Relaxed surfaces of Ba4Ir3O10 (P21/c)

Miller indices refer to the conventional cell with roughly a = 7.2 Å, b = 13.2 Å, c = 5.8 Å, beta = 113.0°. A slab's termination, or an adsorbate's site, needn't be the most stable one. Unless it was free, the lattice is the bulk crystal's, which may come from another functional.

A (100) slab with O added as an adsorbate (16 Ba, 12 Ir and 41 O atoms, net moment 0.6 μB), relaxed in RPBE with the first 52 atoms held:
69
Lattice="5.8718 0 0 0 13.4953 0 0 0 29.8098" pbc="T T F"
O 5.739 8.968 6.67
O 2.803 11.275 6.67
Ba 2.879 8.618 6.832
Ba 5.815 11.625 6.832
Ir 5.795 8.739 8.634
Ir 2.859 11.504 8.634
O 4.562 7.08 8.733
O 4.02 9.825 8.742
O 1.084 10.417 8.742
O 1.626 13.163 8.733
O 1.453 7.379 8.765
O 4.389 12.864 8.765
Ba 0.174 1.867 9.707
O 3.217 2.067 9.746
O 0.282 4.681 9.746
Ba 3.109 4.881 9.707
Ir 3.047 0.052 10.184
Ir 0.111 6.696 10.184
Ba 2.98 8.596 10.833
O 5.846 8.683 10.765
Ba 0.044 11.647 10.833
O 2.91 11.56 10.765
O 1.708 0.694 11.626
O 4.644 6.053 11.626
O 4.454 0.373 11.662
O 1.518 6.375 11.662
Ir 3.254 2.058 11.874
O 5.099 2.991 11.891
O 2.163 3.756 11.891
Ir 0.318 4.689 11.874
Ba 0.166 8.175 13.543
O 3.047 8.714 13.453
O 0.111 11.529 13.453
Ba 3.102 12.068 13.543
Ba 0.246 1.427 13.767
Ba 3.182 5.32 13.767
O 3.236 1.966 13.857
O 0.301 4.781 13.857
Ir 3.03 8.806 15.436
O 1.185 9.739 15.419
O 4.121 10.504 15.419
Ir 0.094 11.437 15.436
O 1.829 7.12 15.648
O 4.765 13.123 15.648
O 4.575 7.442 15.683
O 1.639 12.801 15.683
Ba 3.303 1.849 16.476
O 0.438 1.935 16.545
O 3.374 4.812 16.545
Ba 0.368 4.899 16.476
Ir 3.237 6.799 17.126
Ir 0.301 13.444 17.126
Ba 0.232 8.643 17.585
O 3.063 8.814 17.568
O 0.131 11.426 17.573
Ba 3.183 11.639 17.614
O 1.778 0.35 18.469
O 4.85 0.689 18.51
O 1.898 6.107 18.521
O 4.675 6.415 18.55
Ir 0.545 1.993 18.672
O 2.293 3.084 18.724
Ir 3.436 4.766 18.704
O 5.231 3.676 18.767
Ba 0.452 5.179 20.541
O 0.582 1.662 20.676
Ba 3.643 2.073 20.691
O 3.45 4.719 20.655
O 0.349 2.824 21.552

A (100) slab with CO added as an adsorbate (16 Ba, 1 C, 12 Ir and 41 O atoms, net moment 1.5 μB), relaxed in RPBE with the first 52 atoms held:
70
Lattice="5.8718 0 0 0 13.4953 0 0 0 29.8098" pbc="T T F"
O 5.739 8.968 6.67
O 2.803 11.275 6.67
Ba 2.879 8.618 6.832
Ba 5.815 11.625 6.832
Ir 5.795 8.739 8.634
Ir 2.859 11.504 8.634
O 4.562 7.08 8.733
O 4.02 9.825 8.742
O 1.084 10.417 8.742
O 1.626 13.163 8.733
O 1.453 7.379 8.765
O 4.389 12.864 8.765
Ba 0.174 1.867 9.707
O 3.217 2.067 9.746
O 0.282 4.681 9.746
Ba 3.109 4.881 9.707
Ir 3.047 0.052 10.184
Ir 0.111 6.696 10.184
Ba 2.98 8.596 10.833
O 5.846 8.683 10.765
Ba 0.044 11.647 10.833
O 2.91 11.56 10.765
O 1.708 0.694 11.626
O 4.644 6.053 11.626
O 4.454 0.373 11.662
O 1.518 6.375 11.662
Ir 3.254 2.058 11.874
O 5.099 2.991 11.891
O 2.163 3.756 11.891
Ir 0.318 4.689 11.874
Ba 0.166 8.175 13.543
O 3.047 8.714 13.453
O 0.111 11.529 13.453
Ba 3.102 12.068 13.543
Ba 0.246 1.427 13.767
Ba 3.182 5.32 13.767
O 3.236 1.966 13.857
O 0.301 4.781 13.857
Ir 3.03 8.806 15.436
O 1.185 9.739 15.419
O 4.121 10.504 15.419
Ir 0.094 11.437 15.436
O 1.829 7.12 15.648
O 4.765 13.123 15.648
O 4.575 7.442 15.683
O 1.639 12.801 15.683
Ba 3.303 1.849 16.476
O 0.438 1.935 16.545
O 3.374 4.812 16.545
Ba 0.368 4.899 16.476
Ir 3.237 6.799 17.126
Ir 0.301 13.444 17.126
O 3.038 8.839 17.518
Ba 0.4 8.816 17.639
O 0.135 11.449 17.572
Ba 3.224 11.668 17.605
O 4.783 0.573 18.51
O 2.195 2.969 18.524
O 1.871 6.059 18.517
O 1.708 0.265 18.578
O 4.637 7.146 18.634
Ir 0.47 1.93 18.685
O 5.255 3.647 18.688
Ir 3.395 4.714 18.851
C 4.431 6.268 19.594
Ba 3.361 1.613 20.443
O 0.524 1.952 20.652
O 3.291 4.149 20.742
O 4.841 6.527 20.748
Ba 0.707 4.515 20.817

A (100) slab with CO added as an adsorbate (16 Ba, 1 C, 12 Ir and 41 O atoms, net moment 2 μB), relaxed in RPBE with the first 52 atoms held:
70
Lattice="5.8718 0 0 0 13.4953 0 0 0 29.8098" pbc="T T F"
O 5.739 8.968 6.67
O 2.803 11.275 6.67
Ba 2.879 8.618 6.832
Ba 5.815 11.625 6.832
Ir 5.795 8.739 8.634
Ir 2.859 11.504 8.634
O 4.562 7.08 8.733
O 4.02 9.825 8.742
O 1.084 10.417 8.742
O 1.626 13.163 8.733
O 1.453 7.379 8.765
O 4.389 12.864 8.765
Ba 0.174 1.867 9.707
O 3.217 2.067 9.746
O 0.282 4.681 9.746
Ba 3.109 4.881 9.707
Ir 3.047 0.052 10.184
Ir 0.111 6.696 10.184
Ba 2.98 8.596 10.833
O 5.846 8.683 10.765
Ba 0.044 11.647 10.833
O 2.91 11.56 10.765
O 1.708 0.694 11.626
O 4.644 6.053 11.626
O 4.454 0.373 11.662
O 1.518 6.375 11.662
Ir 3.254 2.058 11.874
O 5.099 2.991 11.891
O 2.163 3.756 11.891
Ir 0.318 4.689 11.874
Ba 0.166 8.175 13.543
O 3.047 8.714 13.453
O 0.111 11.529 13.453
Ba 3.102 12.068 13.543
Ba 0.246 1.427 13.767
Ba 3.182 5.32 13.767
O 3.236 1.966 13.857
O 0.301 4.781 13.857
Ir 3.03 8.806 15.436
O 1.185 9.739 15.419
O 4.121 10.504 15.419
Ir 0.094 11.437 15.436
O 1.829 7.12 15.648
O 4.765 13.123 15.648
O 4.575 7.442 15.683
O 1.639 12.801 15.683
Ba 3.303 1.849 16.476
O 0.438 1.935 16.545
O 3.374 4.812 16.545
Ba 0.368 4.899 16.476
Ir 3.237 6.799 17.126
Ir 0.301 13.444 17.126
O 3.061 8.802 17.547
O 5.785 10.766 17.531
Ba 3.104 11.538 17.562
Ba 0.344 8.278 17.739
C 0.196 11.826 18.302
O 1.786 0.506 18.441
O 4.835 0.785 18.483
O 2.302 3.1 18.569
O 5.214 3.737 18.588
O 1.884 6.104 18.559
O 4.63 6.421 18.619
Ir 0.517 2.086 18.653
Ir 3.429 4.763 18.687
O 0.337 11.681 19.529
Ba 3.403 1.841 20.48
Ba 0.471 4.879 20.543
O 0.58 2.266 20.626
O 3.485 4.528 20.649

A (100) slab (16 Ba, 12 Ir and 40 O atoms, net moment 1.2 μB), relaxed in RPBE with the first 52 atoms held:
68
Lattice="5.8718 0 0 0 13.4953 0 0 0 29.8098" pbc="T T F"
O 5.739 8.968 6.67
O 2.803 11.275 6.67
Ba 2.879 8.618 6.832
Ba 5.815 11.625 6.832
Ir 5.795 8.739 8.634
Ir 2.859 11.504 8.634
O 4.562 7.08 8.733
O 4.02 9.825 8.742
O 1.084 10.417 8.742
O 1.626 13.163 8.733
O 1.453 7.379 8.765
O 4.389 12.864 8.765
Ba 0.174 1.867 9.707
O 3.217 2.067 9.746
O 0.282 4.681 9.746
Ba 3.109 4.881 9.707
Ir 3.047 0.052 10.184
Ir 0.111 6.696 10.184
Ba 2.98 8.596 10.833
O 5.846 8.683 10.765
Ba 0.044 11.647 10.833
O 2.91 11.56 10.765
O 1.708 0.694 11.626
O 4.644 6.053 11.626
O 4.454 0.373 11.662
O 1.518 6.375 11.662
Ir 3.254 2.058 11.874
O 5.099 2.991 11.891
O 2.163 3.756 11.891
Ir 0.318 4.689 11.874
Ba 0.166 8.175 13.543
O 3.047 8.714 13.453
O 0.111 11.529 13.453
Ba 3.102 12.068 13.543
Ba 0.246 1.427 13.767
Ba 3.182 5.32 13.767
O 3.236 1.966 13.857
O 0.301 4.781 13.857
Ir 3.03 8.806 15.436
O 1.185 9.739 15.419
O 4.121 10.504 15.419
Ir 0.094 11.437 15.436
O 1.829 7.12 15.648
O 4.765 13.123 15.648
O 4.575 7.442 15.683
O 1.639 12.801 15.683
Ba 3.303 1.849 16.476
O 0.438 1.935 16.545
O 3.374 4.812 16.545
Ba 0.368 4.899 16.476
Ir 3.237 6.799 17.126
Ir 0.301 13.444 17.126
Ba 0.236 8.617 17.602
O 3.067 8.814 17.565
O 0.131 11.429 17.565
Ba 3.174 11.629 17.603
O 4.83 0.629 18.546
O 1.895 6.121 18.545
O 1.722 0.332 18.576
O 2.262 3.079 18.563
O 5.193 3.665 18.573
O 4.655 6.416 18.581
Ir 0.488 1.991 18.676
Ir 3.422 4.757 18.677
Ba 3.402 1.872 20.475
Ba 0.468 4.881 20.477
O 0.545 2.222 20.64
O 3.473 4.527 20.641

A (100) slab with C added as an adsorbate (16 Ba, 1 C, 12 Ir and 40 O atoms, net moment 1.6 μB), relaxed in RPBE with the first 52 atoms held:
69
Lattice="5.8718 0 0 0 13.4953 0 0 0 29.8098" pbc="T T F"
O 5.739 8.968 6.67
O 2.803 11.275 6.67
Ba 2.879 8.618 6.832
Ba 5.815 11.625 6.832
Ir 5.795 8.739 8.634
Ir 2.859 11.504 8.634
O 4.562 7.08 8.733
O 4.02 9.825 8.742
O 1.084 10.417 8.742
O 1.626 13.163 8.733
O 1.453 7.379 8.765
O 4.389 12.864 8.765
Ba 0.174 1.867 9.707
O 3.217 2.067 9.746
O 0.282 4.681 9.746
Ba 3.109 4.881 9.707
Ir 3.047 0.052 10.184
Ir 0.111 6.696 10.184
Ba 2.98 8.596 10.833
O 5.846 8.683 10.765
Ba 0.044 11.647 10.833
O 2.91 11.56 10.765
O 1.708 0.694 11.626
O 4.644 6.053 11.626
O 4.454 0.373 11.662
O 1.518 6.375 11.662
Ir 3.254 2.058 11.874
O 5.099 2.991 11.891
O 2.163 3.756 11.891
Ir 0.318 4.689 11.874
Ba 0.166 8.175 13.543
O 3.047 8.714 13.453
O 0.111 11.529 13.453
Ba 3.102 12.068 13.543
Ba 0.246 1.427 13.767
Ba 3.182 5.32 13.767
O 3.236 1.966 13.857
O 0.301 4.781 13.857
Ir 3.03 8.806 15.436
O 1.185 9.739 15.419
O 4.121 10.504 15.419
Ir 0.094 11.437 15.436
O 1.829 7.12 15.648
O 4.765 13.123 15.648
O 4.575 7.442 15.683
O 1.639 12.801 15.683
Ba 3.303 1.849 16.476
O 0.438 1.935 16.545
O 3.374 4.812 16.545
Ba 0.368 4.899 16.476
Ir 3.237 6.799 17.126
Ir 0.301 13.444 17.126
O 0.083 11.418 17.526
Ba 0.256 8.583 17.615
O 3.07 8.809 17.565
Ba 3.194 11.531 17.582
O 4.713 0.672 18.466
O 1.856 6.15 18.522
O 2.288 3.051 18.624
O 5.142 3.721 18.561
O 4.629 6.441 18.595
Ir 0.471 1.961 18.709
Ir 3.407 4.787 18.687
C 1.36 0.217 18.824
O 1.985 13.052 19.668
Ba 0.46 4.92 20.467
Ba 3.525 1.963 20.589
O 3.454 4.612 20.649
O 0.416 2.284 20.676

A (100) slab with H added as an adsorbate (16 Ba, 1 H, 12 Ir and 40 O atoms, net moment 0.7 μB), relaxed in RPBE with the first 52 atoms held:
69
Lattice="5.8718 0 0 0 13.4953 0 0 0 29.8098" pbc="T T F"
O 5.739 8.968 6.67
O 2.803 11.275 6.67
Ba 2.879 8.618 6.832
Ba 5.815 11.625 6.832
Ir 5.795 8.739 8.634
Ir 2.859 11.504 8.634
O 4.562 7.08 8.733
O 4.02 9.825 8.742
O 1.084 10.417 8.742
O 1.626 13.163 8.733
O 1.453 7.379 8.765
O 4.389 12.864 8.765
Ba 0.174 1.867 9.707
O 3.217 2.067 9.746
O 0.282 4.681 9.746
Ba 3.109 4.881 9.707
Ir 3.047 0.052 10.184
Ir 0.111 6.696 10.184
Ba 2.98 8.596 10.833
O 5.846 8.683 10.765
Ba 0.044 11.647 10.833
O 2.91 11.56 10.765
O 1.708 0.694 11.626
O 4.644 6.053 11.626
O 4.454 0.373 11.662
O 1.518 6.375 11.662
Ir 3.254 2.058 11.874
O 5.099 2.991 11.891
O 2.163 3.756 11.891
Ir 0.318 4.689 11.874
Ba 0.166 8.175 13.543
O 3.047 8.714 13.453
O 0.111 11.529 13.453
Ba 3.102 12.068 13.543
Ba 0.246 1.427 13.767
Ba 3.182 5.32 13.767
O 3.236 1.966 13.857
O 0.301 4.781 13.857
Ir 3.03 8.806 15.436
O 1.185 9.739 15.419
O 4.121 10.504 15.419
Ir 0.094 11.437 15.436
O 1.829 7.12 15.648
O 4.765 13.123 15.648
O 4.575 7.442 15.683
O 1.639 12.801 15.683
Ba 3.303 1.849 16.476
O 0.438 1.935 16.545
O 3.374 4.812 16.545
Ba 0.368 4.899 16.476
Ir 3.237 6.799 17.126
Ir 0.301 13.444 17.126
Ba 0.235 8.622 17.587
O 3.066 8.814 17.583
O 0.123 11.427 17.569
Ba 3.159 11.596 17.575
O 4.807 0.595 18.536
O 1.887 6.117 18.542
O 1.722 0.299 18.615
O 5.183 3.64 18.604
Ir 3.428 4.758 18.634
O 4.672 6.407 18.564
Ir 0.472 1.958 18.696
O 2.264 3.066 18.729
Ba 3.352 1.571 20.391
Ba 0.537 4.776 20.437
O 0.469 2.171 20.684
O 3.456 4.872 20.775
H 3.484 5.843 20.853

A (011) slab (24 Ba, 18 Ir and 60 O atoms, net moment 5.6 μB), relaxed in r2SCAN:
102
Lattice="7.2735 0 0 2.2195 14.1643 0 0 0 29.8509" pbc="T T F"
O 3.696 3.364 7.091
O 5.401 5.371 8.232
Ba 7.092 7.755 8.192
O 2.077 8.841 8.316
O 6.424 13.191 8.443
Ba 6.535 0.575 8.488
Ir 4.611 3.505 8.556
Ba 4.297 11.429 8.552
O 9.128 11.877 8.985
O 6.809 10.25 9.086
O 6.541 3.168 9.447
O 1.652 0.122 9.459
O 4.092 1.806 9.459
O 0.958 5.776 9.511
Ba 3.318 6.95 9.602
Ir 8.805 10.012 9.811
Ir 7.327 12.063 9.887
Ir 6.332 5.077 9.993
Ir 3.534 0.001 10.052
O 4.532 4.366 10.458
O 5.862 7.001 10.534
O 3.382 9.758 10.493
Ba 1.881 3.112 10.635
O 7.759 13.895 10.738
O 5.466 12.264 10.757
O 8.156 8.482 10.941
Ir 7.769 6.592 11.339
O 8.199 11.137 11.465
Ba 5.74 9.524 11.629
O 3.09 0.756 11.833
O 7.206 4.672 11.809
Ba 2.975 13.06 11.832
Ba 5.529 2.275 11.964
O 2.282 6.394 12.099
O 0.643 1.693 12.799
Ba 4.653 5.795 13.016
O 3.099 3.358 13.083
O 6.999 7.041 13.155
Ba 2.099 9.266 13.195
Ba 6.643 12.734 13.296
O 4.182 11.152 13.391
Ir 2.452 1.478 13.565
O 4.61 8.365 14.008
O 6.918 9.969 14.094
O 4.239 13.814 14.153
Ba 0.985 4.948 14.321
O 4.399 1.143 14.353
O 9.005 12.504 14.355
O 5.825 3.729 14.507
Ir 6.566 8.09 14.791
Ir 3.944 3.05 14.925
Ir 5.054 10.132 14.925
Ir 3.542 12.175 15.06
O 2.063 2.371 15.344
Ba 6.904 1.152 15.53
O 3.49 4.956 15.498
O 8.376 7.76 15.496
O 5.869 6.451 15.698
O 3.19 10.295 15.757
O 5.498 11.9 15.843
Ir 5.437 4.622 16.286
O 5.926 9.112 16.46
Ba 3.465 7.531 16.555
Ba 8.009 10.998 16.656
O 3.109 13.223 16.696
Ba 3.235 0.305 16.835
O 4.789 2.742 16.768
O 7.245 4.407 17.052
O 7.826 13.871 17.752
Ba 2.36 3.825 17.887
O 0.682 1.428 18.042
O 4.799 5.344 18.018
Ba 7.133 7.204 18.019
Ba 4.368 10.74 18.222
O 1.909 9.127 18.386
Ir 2.339 13.672 18.512
O 1.952 11.782 18.91
O 2.349 6.369 19.113
O 4.642 8 19.094
Ba 6.007 2.988 19.216
O 4.246 13.263 19.317
O 3.356 1.734 19.393
O 6.726 10.506 19.358
Ir 4.355 6.099 19.799
Ir 1.557 1.023 19.858
Ir 2.781 8.201 19.964
Ir 8.576 10.253 20.04
Ba 6.79 13.314 20.249
O 6.93 0.324 20.34
O 1.348 2.932 20.404
O 3.796 4.294 20.392
O 6.237 5.978 20.392
O 3.298 10.015 20.765
O 8.253 8.387 20.866
Ir 3.278 2.595 21.295
Ba 5.811 8.836 21.299
Ba 1.354 5.525 21.363
O 3.684 7.074 21.408
O 8.031 11.423 21.535
O 2.488 0.729 21.619
Ba 3.016 12.51 21.659
O 4.193 2.736 22.76

A (11-1) slab (24 Ba, 18 Ir and 60 O atoms, net moment 5.6 μB), relaxed in r2SCAN:
102
Lattice="7.3552 0 0 -2.3574 14.142 0 0 0 29.7472" pbc="T T F"
O 0.204 12.287 7.161
O 0.761 0.221 8.168
Ba 6.317 2.721 8.163
O 4.029 3.944 8.171
O -0.363 8.244 8.44
Ba 1.84 6.431 8.499
Ba 4.711 9.694 8.512
Ir -0.705 12.547 8.614
O -0.719 5.219 9.001
O 4.307 6.902 8.984
O 5.308 0.65 9.501
Ba 2.897 1.95 9.544
O 2.262 9.182 9.466
O 4.734 12.246 9.533
Ir 4.63 5.009 9.705
O 0.001 11.024 9.73
Ir 6.147 7.025 9.844
Ir 7.257 0.053 9.962
Ir 0.429 9.11 10.098
O 0.32 2.027 10.417
O 2.777 4.826 10.418
O -0.643 13.553 10.434
O 4.986 3.274 10.615
O 0.637 7.158 10.706
Ba 2.089 12.372 10.688
O 5.784 8.841 10.756
Ir 5.785 1.57 11.281
O 5.317 6.021 11.403
Ba 0.409 4.519 11.565
Ba 3.24 7.978 11.81
O 4.162 13.918 11.873
O 4.01 1.202 12.028
O 0.994 9.479 11.994
Ba -1.619 11.381 11.981
O 3.306 10.842 12.771
Ba 1.591 0.766 12.93
O 6.341 2.597 12.872
O 0.74 12.38 12.975
Ba 4.163 4.244 13.104
Ba -0.485 7.663 13.311
O 1.928 6.247 13.36
Ir 1.522 10.581 13.564
O 1.604 3.345 13.909
O -0.731 5 14.158
O 4.492 7.439 14.293
Ba 2.962 14.031 14.26
O -0.41 10.23 14.369
O -1.923 12.705 14.448
O 2.212 9.009 14.613
Ir -0.345 3.058 14.715
Ir 1.179 5.096 14.874
Ir 0 12.167 14.874
Ir 2.702 7.135 15.032
O 0.145 1.184 15.134
O 1.923 11.63 15.3
O 0.41 14.105 15.378
O 5.221 2.754 15.454
Ba 4.394 10.304 15.487
O 3.088 5.193 15.59
O 0.753 6.848 15.838
Ir -1.522 13.754 16.184
Ba 2.843 2.53 16.436
O 0.429 3.945 16.388
Ba 5.55 5.948 16.643
Ba 0.766 9.427 16.817
O -0.74 11.955 16.772
O 3.372 7.596 16.875
O 4.05 13.492 16.976
O 5.702 8.991 17.72
O 1.363 0.714 17.753
Ba 1.619 12.954 17.766
Ba 6.473 2.215 17.938
O 3.194 10.417 17.874
Ba 1.949 5.674 18.182
O 4.396 4.172 18.344
Ir 3.928 8.623 18.466
O 3.928 1.352 18.991
O 1.721 3.035 19.041
O 4.726 6.919 19.132
Ba 5.266 11.962 19.059
O -0.419 5.367 19.33
O 2.038 8.166 19.33
O 0.643 10.781 19.313
Ir 1.928 1.083 19.649
Ir 2.455 10.14 19.785
Ir 3.565 3.168 19.904
Ir 5.083 5.184 20.042
O -0.001 13.311 20.017
Ba -0.54 8.243 20.203
O 4.405 9.543 20.246
O 2.621 12.089 20.214
O 0.095 1.011 20.281
O 3.076 4.974 20.746
O 5.405 3.291 20.763
Ir 0.705 11.788 21.133
Ba 5.001 0.499 21.235
Ba 0.518 3.762 21.249
O 2.721 1.949 21.308
O 5.683 6.248 21.576
Ba 3.395 7.472 21.584
O 1.596 9.972 21.579
O -0.204 12.048 22.587

A (120) slab (24 Ba, 18 Ir and 60 O atoms, net moment 3.1 μB), relaxed in r2SCAN with the first 36 atoms held:
102
Lattice="5.7864 0 0 0.2066 18.7763 0 0 0 29.4942" pbc="T T F"
Ir 3.002 5.245 12.209
Ir 0.201 0.009 12.593
O 3.281 15.445 12.982
Ba 0.337 15.276 13.067
O 2.15 18.055 13.296
O 4.465 4.396 13.364
Ba 0.233 10.928 13.363
Ba 3.073 1.691 13.51
O 1.757 4.195 13.463
O 3.022 6.771 13.679
O 3.119 10.501 13.659
O 5.043 17.636 13.724
Ba 0.179 6.689 13.849
O 0.188 1.405 13.944
O 1.86 13.115 13.943
O 4.568 13.021 14.146
Ir 3.301 16.951 14.472
Ir 3.1 5.03 14.747
Ir 3.203 14.418 14.747
Ir 3.105 11.886 15.023
O 1.838 15.816 15.348
Ba 0.234 3.371 15.645
O 0.225 8.655 15.55
O 4.546 15.722 15.551
O 3.177 3.289 15.815
O 1.363 11.2 15.77
O 3.288 18.335 15.835
O 4.443 5.864 16.031
Ba 3.127 8.369 15.984
O 1.735 5.664 16.13
Ba 0.386 17.908 16.131
O 4.257 10.782 16.198
Ba 0.283 13.56 16.427
O 3.126 13.392 16.513
Ir 0.212 10.051 16.901
Ir 3.198 4.815 17.285
O 1.569 13.151 8.107
O 4.883 13.203 8.104
O 0.296 10.612 8.267
Ba 3.136 10.394 8.403
Ir 3.217 13.809 8.552
Ba 0.377 15.866 8.866
Ba 2.99 6.004 8.971
O 4.793 18.225 8.991
O 1.736 18.279 9.008
O 5.843 5.732 9.054
Ba 3.032 1.694 9.204
O 0.077 1.912 9.154
O 4.586 8.357 9.287
O 1.615 8.224 9.427
Ir 0.303 12.254 9.42
O 3.168 15.25 9.662
Ir 0.231 9.637 9.989
Ir 0.139 0.23 10.073
Ir 0.109 7.162 10.305
O 4.707 11.094 10.507
O 1.598 11.038 10.567
O 3.01 3.92 10.706
O 0.313 13.775 10.68
O 4.184 6.461 11.136
Ba 3.284 17.367 11.074
Ba 0.132 3.642 11.18
O 0.39 17.211 11.174
O 4.537 0.924 11.448
O 1.456 1.098 11.378
O 1.309 6.08 11.464
Ba 3.194 13.024 11.586
O 0.16 8.668 11.82
Ba 3.057 8.746 11.77
Ba 3.143 1.314 17.724
O 0.253 1.392 17.675
Ba 3.212 15.812 17.909
O 4.891 3.98 18.031
O 1.663 9.136 18.046
O 4.743 8.962 18.116
Ba 0.281 6.417 18.315
O 0.229 11.625 18.321
O 2.016 3.599 18.359
Ba 3.122 11.47 18.42
O 3.189 6.139 18.789
O 0.307 15.061 18.814
O 4.808 17.798 18.928
O 1.7 17.743 18.987
Ir 0.304 2.898 19.19
Ir 0.275 9.83 19.421
Ir 0.182 0.423 19.505
O 3.239 13.586 19.832
O 4.585 1.836 20.067
Ir 0.317 16.582 20.075
O 1.614 1.703 20.207
O 0.336 8.148 20.34
Ba 3.168 8.366 20.29
O 0.357 4.328 20.441
Ba 3.21 4.056 20.523
O 1.613 10.612 20.503
O 4.67 10.557 20.487
Ba 0.243 12.97 20.628
Ir 3.189 15.027 20.942
Ba 3.27 18.442 21.091
O 0.324 18.224 21.227
O 1.523 15.633 21.39
O 4.838 15.685 21.387

A (010) slab (8 Ba, 6 Ir and 20 O atoms, net moment 2 μB), relaxed in r2SCAN:
34
Lattice="5.7864 0 0 -2.7899 6.7171 0 0 0 29.5165" pbc="T T F"
O -0.012 1.73 7.637
Ir -0.038 1.694 9.365
Ba 0.002 6.086 9.63
O 2.92 6.264 9.577
O -0.01 3.636 9.675
Ba 2.857 3.496 10.337
O 1.216 1.423 11.042
O 4.44 1.446 11.006
Ir 5.697 0.009 11.536
O 1.481 5.311 11.929
O -1.495 5.289 11.967
Ba -0.041 3.245 12.955
O 2.856 3.131 13.15
Ba 2.809 0.524 13.292
Ir 2.868 5.098 13.418
O -0.101 0.507 13.566
O 1.392 4.789 14.728
O -1.502 4.789 14.788
O 2.792 0.507 15.95
Ir -0.025 5.098 16.099
Ba -0.084 0.524 16.224
O -0.037 3.131 16.367
Ba 2.852 3.245 16.561
O 1.398 5.289 17.549
O -1.413 5.311 17.588
Ir 2.804 0.009 17.98
O 1.547 1.446 18.511
O 4.11 1.423 18.474
Ba -0.036 3.496 19.18
O 2.883 3.636 19.841
Ba 2.895 6.086 19.886
O 0.027 6.264 19.939
Ir 2.855 1.694 20.152
O 2.882 1.73 21.879

A (010) slab (16 Ba, 12 Ir and 40 O atoms, net moment 2.5 μB), relaxed in r2SCAN:
68
Lattice="5.7864 0 0 -2.7899 6.7171 0 0 0 42.6341" pbc="T T F"
O 0.103 1.691 7.598
Ir 0.042 1.717 9.322
O 0.026 3.646 9.605
Ba 0.078 6.104 9.626
O 3.037 6.289 9.55
Ba 2.932 3.508 10.298
O 4.51 1.444 10.947
O 1.261 1.465 11.028
Ir 5.77 0.013 11.508
O 1.579 5.276 11.802
O -1.429 5.286 11.987
Ba -0.006 3.242 13.003
Ba 2.843 0.524 13.309
O 2.874 3.167 13.261
Ir 2.881 5.127 13.399
O -0.079 0.528 13.518
O 1.166 5.102 14.466
O -1.759 5.072 15.001
O 2.783 0.487 16.046
O -0.001 3.119 16.037
Ir -0.022 5.075 16.069
Ba -0.057 0.529 16.241
Ba 2.881 3.242 16.606
O 1.418 5.273 17.503
O -1.279 5.189 17.686
Ir 0.054 6.695 18.027
O 4.184 1.472 18.373
O 1.483 1.403 18.573
Ba 0.03 3.443 19.501
Ba 2.977 6.143 19.842
Ir 2.938 1.601 20.001
O 2.928 3.55 19.995
O 0.125 6.2 20.007
O 4.671 1.568 21.025
O 1.778 1.568 21.609
Ir 0.045 1.601 22.633
O 0.034 3.55 22.639
O 3.019 6.2 22.627
Ba 0.084 6.143 22.792
Ba 2.923 3.443 23.133
O 4.376 1.403 24.061
O 1.291 1.472 24.261
Ir 2.947 6.695 24.607
O 1.614 5.189 24.948
O -1.475 5.273 25.131
Ba -0.012 3.242 26.028
Ba 2.836 0.529 26.393
O -0.111 0.487 26.588
O 2.892 3.119 26.597
Ir 2.871 5.075 26.565
O 1.134 5.072 27.633
O -1.727 5.102 28.168
O 2.814 0.528 29.116
Ir -0.012 5.127 29.235
Ba -0.05 0.524 29.325
O -0.02 3.167 29.373
Ba 2.887 3.242 29.631
O 1.465 5.286 30.647
O -1.314 5.276 30.833
Ir 2.877 0.013 31.126
O 4.154 1.465 31.606
O 1.617 1.444 31.687
Ba 0.039 3.508 32.336
O 2.919 3.646 33.029
Ba 2.971 6.104 33.009
O 0.144 6.289 33.084
Ir 2.935 1.717 33.312
O 2.996 1.691 35.036
